Relaxed surfaces of AlIr3 (Imm2)

Miller indices refer to the conventional cell with roughly a = 2.7 Å, b = 8.7 Å, c = 4.7 Å. A slab's termination, or an adsorbate's site, needn't be the most stable one. Unless it was free, the lattice is the bulk crystal's, which may come from another functional.

A (010) slab (4 Al and 12 Ir atoms), relaxed in r2SCAN with the first 8 atoms held:
16
Lattice="2.7425 0 0 0 4.7185 0 0 0 29.5151" pbc="T T F"
Ir 0 1.578 11.491
Ir 1.371 3.938 11.563
Al 0 0.001 13.693
Ir 1.371 2.344 13.693
Ir 1.371 3.938 15.822
Ir 0 1.578 15.894
Al 1.371 2.36 18.024
Ir 0 4.703 18.024
Ir 0 1.528 7.295
Ir 1.371 3.854 7.279
Al 1.371 2.297 9.343
Ir 0 4.662 9.385
Ir 0 1.529 20.182
Ir 1.371 3.901 20.179
Ir 1.371 2.393 22.336
Al 0 4.7 22.41

A (001) slab (7 Al and 21 Ir atoms), relaxed in r2SCAN with the first 12 atoms held:
28
Lattice="2.7425 0 0 0 8.6624 0 0 0 29.2573" pbc="T T F"
Ir 0 2.201 11.879
Ir 0 6.461 11.879
Ir 1.371 0 12.644
Al 1.371 4.331 12.66
Ir 1.371 2.13 14.238
Ir 1.371 6.533 14.238
Al 0 0 15.019
Ir 0 4.331 15.003
Ir 0 2.201 16.597
Ir 0 6.461 16.597
Ir 1.371 0 17.363
Al 1.371 4.331 17.379
Al 1.371 4.331 7.023
Ir 0 2.201 7.304
Ir 0 6.461 7.304
Ir 1.371 0 7.996
Ir 1.371 2.194 9.547
Ir 1.371 6.469 9.547
Al 0 0 10.271
Ir 0 4.331 10.371
Ir 1.371 2.151 18.956
Ir 1.371 6.512 18.956
Al 0 0 19.642
Ir 0 4.331 19.654
Ir 0 2.22 21.357
Ir 0 6.442 21.357
Ir 1.371 0 21.754
Al 1.371 4.331 21.885

A (011) slab (4 Al and 12 Ir atoms), relaxed in r2SCAN with the first 6 atoms held:
16
Lattice="2.7425 0 0 1.3713 4.9321 0 0 0 29.1895" pbc="T T F"
Ir 1.371 0.013 11.636
Ir 1.371 3.378 13.361
Ir 2.743 1.079 13.742
Al 2.743 4.515 15.447
Ir 1.371 2.27 15.78
Ir 2.743 0.703 17.505
Al 2.743 0.038 7.241
Ir 2.743 2.739 7.518
Ir 1.371 1.137 9.213
Ir 1.371 3.761 9.612
Al 2.743 2.251 11.321
Ir 2.743 3.339 17.878
Al 1.371 1.853 19.604
Ir 1.371 4.504 19.913
Ir 2.743 2.893 21.616
Ir 1.371 0.684 21.868

A (101) slab (7 Al and 21 Ir atoms), relaxed in r2SCAN with the first 12 atoms held:
28
Lattice="5.1192 0 0 -2.2099 4.6176 0 0 0 29.3475" pbc="T T F"
Ir 0.022 0.034 11.902
Al 1.469 2.331 11.91
Ir 2.604 0.004 12.703
Ir -1.121 2.351 12.703
Ir 0.756 1.2 14.273
Al 2.203 3.497 14.281
Ir 3.339 1.17 15.074
Ir -0.386 3.517 15.074
Ir 1.491 2.366 16.644
Al 0.029 0.046 16.653
Ir 2.558 0.065 17.445
Ir -1.046 2.336 17.445
Al 2.823 4.481 7.218
Ir 1.328 2.107 7.365
Ir 3.947 2.274 7.946
Ir 0.347 4.542 7.946
Al 0.713 1.132 9.582
Ir 2.174 3.451 9.584
Ir 3.28 1.179 10.322
Ir -0.353 3.467 10.322
Ir 2.197 3.487 19.032
Al 0.804 1.276 19.111
Ir 3.367 1.208 19.783
Ir -0.364 3.559 19.783
Ir 0.006 0.01 21.44
Ir 2.599 0.059 22.026
Ir -1.069 2.369 22.026
Al 1.475 2.342 22.293
